Relaxed structures from a DFT study of the aqueous cleavage of the Ge-H bond of GeH(GeH3)2-H (a cluster model of germanium) by HF with HCl; 3 further explicit waters, its parts already together

They can include metastable forms and fragments. Learned potentials proposed many of the starting structures.

The reactants' complex (1 Cl, 1 F, 3 Ge, 16 H and 3 O atoms, singlet), relaxed in B3LYP-D4 in a continuum of water:
24
pbc="F F F"
Ge -1.212 2.596 1.046
Ge -1.008 1.32 -1.019
Ge 1.268 1.417 -1.885
H -1.412 -0.147 -0.771
F 2.161 -1.915 -0.25
Cl -1.867 -3.318 0.216
O 0.327 -2.415 -1.641
O 1.303 -0.396 1.571
O -0.992 -1.1 2.125
H -1.143 4.109 0.749
H -2.545 2.306 1.767
H -0.058 2.252 2.011
H -1.982 1.891 -2.075
H 1.507 2.753 -2.619
H 1.546 0.266 -2.874
H 2.289 1.32 -0.733
H 1.27 0.513 1.22
H -0.431 -2.715 -1.051
H 1.31 -2.145 -0.911
H 0.025 -1.59 -2.059
H 1.669 -0.992 0.834
H 0.29 -0.707 1.81
H -1.294 -1.834 1.518
H -1.022 -1.47 3.022

The products' complex (1 Cl, 1 F, 3 Ge, 16 H and 3 O atoms, singlet), relaxed in B3LYP-D4 in a continuum of water:
24
pbc="F F F"
Ge 1.855 0.115 2.318
Ge 1.294 -1.515 0.583
Ge 0.991 -0.719 -1.711
H 3.974 -0.383 -0.242
F -0.427 -2.046 1.064
Cl -2.208 2.538 -2.338
O -3.378 -0.13 -1.322
O -0.769 1.999 0.334
O -2.122 -0.071 0.884
H 2.086 1.486 1.658
H 3.125 -0.319 3.07
H 0.671 0.208 3.299
H 2.023 -2.869 0.708
H 1.314 0.783 -1.767
H -0.472 -0.954 -2.122
H 1.931 -1.485 -2.659
H -3.071 0.727 -1.726
H 0.167 1.803 0.164
H -4.339 -0.04 -1.225
H 4.229 -1.09 -0.115
H -1.155 2.232 -0.553
H -1.526 -0.865 0.965
H -2.677 -0.165 0.011
H -1.515 0.76 0.721
